Relaxed structures: Pnma BaH2(001) on P42/mnm SnO2(110)

3 cells of BaH2(001) on 4 of SnO2(110), with [100] along [1-10]; the film is strained by +3.5% and −0.4% in the plane and −1.0% along its normal. The learned potential PET-MAD placed the film on the substrate, for up to three pairs of terminations. DFT then relaxed up to 6 Å on each side of the interface, with the rest of the substrate held and the rest of the film rigid, and the same atoms of each slab alone.

The interface (30 Ba, 60 H, 96 O and 48 Sn atoms), relaxed in r2SCAN+rVV10:
234
Lattice="0 6.7203 0 -12.8193 0 0 0 0 51.84" pbc="T T F"
O -9.616 0 6.639
O -6.411 0 6.639
O -3.206 0 6.639
O -0.001 0 6.639
O -11.217 2.111 7.812
O -8.012 2.111 7.812
O -4.807 2.111 7.812
O -1.602 2.111 7.812
O -11.218 4.6 7.809
O -8.013 4.6 7.809
O -4.808 4.6 7.809
O -1.603 4.6 7.809
Sn -11.217 6.716 7.804
Sn -8.012 6.716 7.804
Sn -4.808 6.716 7.804
Sn -1.603 6.716 7.804
Sn -9.616 3.356 8.075
Sn -6.411 3.356 8.075
Sn -3.206 3.356 8.075
Sn -0.001 3.356 8.075
O -12.818 6.716 9.252
O -9.613 6.716 9.252
O -6.408 6.716 9.252
O -3.203 6.716 9.252
O -9.615 3.359 10.068
O -6.41 3.359 10.068
O -3.205 3.359 10.068
O 0 3.359 10.068
O -11.217 1.313 11.345
O -8.012 1.313 11.345
O -4.807 1.313 11.345
O -1.602 1.313 11.345
O -11.217 5.403 11.346
O -8.012 5.403 11.346
O -4.807 5.403 11.346
O -1.603 5.403 11.346
Sn -9.615 6.718 11.298
Sn -6.41 6.718 11.298
Sn -3.205 6.718 11.298
Sn 0 6.718 11.298
Sn -11.217 3.358 11.388
Sn -8.012 3.358 11.388
Sn -4.808 3.358 11.388
Sn -1.603 3.358 11.388
O -9.614 3.36 12.644
O -6.41 3.36 12.644
O -3.205 3.36 12.644
O 0 3.36 12.644
O -9.614 0 13.392
O -6.41 0 13.392
O -3.205 0 13.392
O 0 0 13.392
Sn -11.217 0 14.698
Sn -8.012 0 14.698
Sn -4.807 0 14.698
Sn -1.602 0 14.698
O -11.217 2.054 14.698
O -8.012 2.054 14.698
O -4.807 2.054 14.698
O -1.602 2.054 14.698
Sn -9.614 3.36 14.698
Sn -6.41 3.36 14.698
Sn -3.205 3.36 14.698
Sn 0 3.36 14.698
O -11.217 4.666 14.698
O -8.012 4.666 14.698
O -4.807 4.666 14.698
O -1.602 4.666 14.698
O -9.614 0 16.005
O -6.41 0 16.005
O -3.205 0 16.005
O 0 0 16.005
O -9.614 3.36 16.753
O -6.41 3.36 16.753
O -3.205 3.36 16.753
O 0 3.36 16.753
Sn -9.614 0 18.058
Sn -6.41 0 18.058
Sn -3.205 0 18.058
Sn 0 0 18.058
O -11.217 1.306 18.058
O -8.012 1.306 18.058
O -4.807 1.306 18.058
O -1.602 1.306 18.058
Sn -11.217 3.36 18.058
Sn -8.012 3.36 18.058
Sn -4.807 3.36 18.058
Sn -1.602 3.36 18.058
O -11.217 5.414 18.058
O -8.012 5.414 18.058
O -4.807 5.414 18.058
O -1.602 5.414 18.058
O -9.614 3.36 19.365
O -6.41 3.36 19.365
O -3.205 3.36 19.365
O 0 3.36 19.365
O -9.614 0 20.113
O -6.41 0 20.113
O -3.205 0 20.113
O 0 0 20.113
O -11.225 2.047 21.377
O -8.009 2.045 21.374
O -4.808 2.049 21.397
O -1.597 2.051 21.398
Sn -9.616 3.344 21.406
Sn -12.817 3.357 21.418
Sn -6.413 3.354 21.414
Sn -3.204 3.354 21.416
O -11.215 4.668 21.424
O -8.018 4.666 21.419
O -4.808 4.668 21.43
O -1.599 4.671 21.436
Sn -11.242 6.719 21.374
Sn -7.99 6.717 21.371
Sn -4.802 0 21.453
Sn -1.606 0.004 21.456
O -9.619 0.045 22.623
O -12.792 0.028 22.778
O -6.438 0.012 22.763
O -3.203 0.035 22.774
O -9.624 3.253 23.433
O -6.424 3.29 23.442
O -12.805 3.295 23.459
O -3.195 3.295 23.454
Sn -9.614 6.638 24.564
O -8.075 5.359 24.728
O -4.792 5.372 24.712
Sn -11.213 3.314 24.788
Sn -8.018 3.292 24.776
Sn -4.799 3.336 24.772
Sn -1.605 3.353 24.789
O -11.172 5.379 24.772
O -1.607 5.387 24.758
Sn -6.426 6.621 24.84
O -4.854 1.263 24.9
O -1.579 1.273 24.915
Sn -12.807 6.661 24.869
Sn -3.214 6.694 24.863
O -11.114 1.218 25.009
O -8.1 1.206 24.974
O -6.434 3.319 26.031
O -9.604 3.367 26.024
O -3.214 3.226 26.116
O -12.789 3.271 26.08
H -6.5 6.528 26.627
H -12.734 6.627 26.677
H -3.245 6.713 26.694
Ba -1.407 1.97 27.844
Ba -5.398 1.945 27.873
Ba -9.965 1.977 27.997
H -1.354 4.444 28.428
H -5.515 4.395 28.5
H -9.9 4.501 28.472
H -7.694 2.293 29.154
H -12.082 2.384 29.283
H -3.412 2.43 29.371
Ba -12.079 5.027 29.6
Ba -7.664 4.986 29.576
Ba -3.428 5.044 29.599
H -9.874 0.227 30.207
H -5.584 0.244 30.166
H -1.319 0.274 30.155
H -9.858 3.461 31.172
H -5.641 3.506 31.24
H -1.303 3.54 31.243
Ba -12.018 1.619 31.788
Ba -7.728 1.603 31.758
Ba -3.459 1.63 31.804
H -7.729 5.695 32.05
H -12.015 5.71 32.074
H -3.458 5.718 32.083
H -9.872 1.005 33.165
H -5.599 1.005 33.165
H -1.326 1.005 33.165
Ba -9.872 5.115 33.473
Ba -5.599 5.115 33.473
Ba -1.326 5.115 33.473
H -12.008 3.189 34.055
H -7.734 3.189 34.055
H -3.461 3.189 34.055
H -12.009 6.549 35.061
H -7.736 6.549 35.061
H -3.462 6.549 35.061
Ba -9.872 1.755 35.644
Ba -5.599 1.755 35.644
Ba -1.326 1.755 35.644
H -9.872 4.364 35.951
H -5.599 4.364 35.951
H -1.326 4.364 35.951
H -12.009 2.359 37.041
H -7.736 2.359 37.041
H -3.462 2.359 37.041
Ba -12.008 4.969 37.349
Ba -7.735 4.969 37.349
Ba -3.462 4.969 37.349
H -9.871 0.176 37.931
H -5.598 0.176 37.931
H -1.325 0.176 37.931
H -9.871 3.535 38.936
H -5.598 3.535 38.936
H -1.325 3.535 38.936
Ba -12.008 1.609 39.52
Ba -7.735 1.609 39.52
Ba -3.462 1.609 39.52
H -12.008 5.72 39.827
H -7.735 5.72 39.827
H -3.462 5.72 39.827
H -9.873 1.001 40.9
H -5.6 1.001 40.9
H -1.327 1.001 40.9
Ba -9.87 5.111 41.199
Ba -5.597 5.111 41.199
Ba -1.324 5.111 41.199
H -12.011 3.204 41.776
H -7.738 3.204 41.776
H -3.465 3.204 41.776
H -12.013 6.521 42.745
H -7.739 6.521 42.745
H -3.466 6.521 42.745
Ba -9.872 1.733 43.425
Ba -5.599 1.733 43.425
Ba -1.326 1.733 43.425
H -9.871 4.302 43.678
H -5.598 4.302 43.678
H -1.324 4.302 43.678
H -12.008 2.492 44.827
H -7.735 2.492 44.827
H -3.462 2.492 44.827
Ba -12.004 5.079 44.982
Ba -7.731 5.079 44.982
Ba -3.458 5.079 44.982
H -9.86 6.505 45.29
H -5.587 6.505 45.29
H -1.314 6.505 45.29

The strained slab of Pnma BaH2(001) alone (30 Ba and 60 H atoms), relaxed in r2SCAN+rVV10:
90
Lattice="0 6.7203 0 -12.8193 0 0 0 0 30.72" pbc="T T F"
H -12.018 0.158 6.57
H -7.745 0.158 6.569
H -3.473 0.156 6.569
Ba -9.882 1.597 6.938
Ba -5.609 1.596 6.936
Ba -1.336 1.596 6.938
H -9.883 4.187 7.016
H -5.61 4.187 7.016
H -1.337 4.187 7.016
H -12.019 2.362 8.204
H -7.745 2.362 8.204
H -3.473 2.361 8.204
Ba -12.019 4.95 8.441
Ba -7.746 4.95 8.441
Ba -3.473 4.95 8.441
H -9.883 0.148 9.153
H -5.61 0.148 9.152
H -1.338 0.148 9.153
H -9.884 3.468 10.058
H -5.611 3.469 10.058
H -1.338 3.468 10.058
Ba -12.021 1.573 10.682
Ba -7.748 1.573 10.681
Ba -3.475 1.573 10.682
H -12.021 5.661 10.951
H -7.748 5.661 10.95
H -3.475 5.661 10.95
H -9.885 0.966 12.041
H -5.612 0.966 12.041
H -1.339 0.966 12.041
Ba -9.885 5.077 12.348
Ba -5.612 5.077 12.348
Ba -1.339 5.077 12.348
H -12.021 3.15 12.931
H -7.748 3.15 12.931
H -3.474 3.15 12.931
H -12.022 6.511 13.936
H -7.749 6.511 13.936
H -3.476 6.511 13.936
Ba -9.885 1.716 14.52
Ba -5.612 1.716 14.52
Ba -1.339 1.716 14.52
H -9.885 4.325 14.826
H -5.612 4.325 14.826
H -1.339 4.325 14.826
H -12.022 2.32 15.916
H -7.749 2.32 15.916
H -3.475 2.32 15.916
Ba -12.021 4.93 16.224
Ba -7.748 4.93 16.224
Ba -3.475 4.93 16.224
H -9.884 0.137 16.806
H -5.611 0.137 16.806
H -1.338 0.137 16.806
H -9.884 3.497 17.811
H -5.611 3.497 17.811
H -1.338 3.497 17.811
Ba -12.021 1.571 18.395
Ba -7.748 1.571 18.395
Ba -3.475 1.571 18.395
H -12.021 5.682 18.702
H -7.748 5.682 18.702
H -3.475 5.682 18.702
H -9.886 0.963 19.775
H -5.613 0.963 19.775
H -1.34 0.963 19.775
Ba -9.883 5.072 20.075
Ba -5.61 5.072 20.075
Ba -1.337 5.072 20.075
H -12.024 3.165 20.651
H -7.751 3.165 20.651
H -3.478 3.165 20.651
H -12.026 6.482 21.62
H -7.753 6.482 21.62
H -3.479 6.482 21.62
Ba -9.885 1.694 22.3
Ba -5.612 1.694 22.3
Ba -1.339 1.694 22.3
H -9.884 4.264 22.554
H -5.611 4.264 22.554
H -1.337 4.264 22.554
H -12.021 2.453 23.702
H -7.748 2.453 23.702
H -3.475 2.453 23.702
Ba -12.017 5.04 23.858
Ba -7.744 5.04 23.858
Ba -3.471 5.04 23.858
H -9.873 6.467 24.166
H -5.6 6.467 24.166
H -1.327 6.467 24.166
